Relaxed crystal structures

Rh18Zn11B8 (P4/mbm), relaxed in r2SCAN:
{"group": "P4/mbm", "cell": {"a": 17.695, "c": 2.858}, "sites": [["Rh", "4g", 0.0802, 0.5802, 0], ["Rh", "8i", 0.0475, 0.3255, 0], ["Rh", "8i", 0.0658, 0.8989, 0], ["Rh", "8i", 0.0904, 0.7422, 0], ["Rh", "8i", 0.1593, 0.2115, 0], ["Zn", "2b", 0, 0, 0.5], ["Zn", "4h", 0.2127, 0.7127, 0.5], ["Zn", "4h", 0.3317, 0.8317, 0.5], ["Zn", "4h", 0.4494, 0.9494, 0.5], ["Zn", "8j", 0.032, 0.1876, 0.5], ["B", "8j", 0.0392, 0.6652, 0.5], ["B", "8j", 0.1234, 0.8329, 0.5]]}

ThRh4B4 (P42/nmc), relaxed in PBEsol:
{"group": "P4_2/nmc", "origin": 2, "cell": {"a": 5.332, "c": 7.491}, "sites": [["Th", "2a", 0.75, 0.25, 0.75], ["Rh", "8g", 0.25, 0.0011, 0.6061], ["B", "8g", 0.25, 0.0819, 0.9026]]}
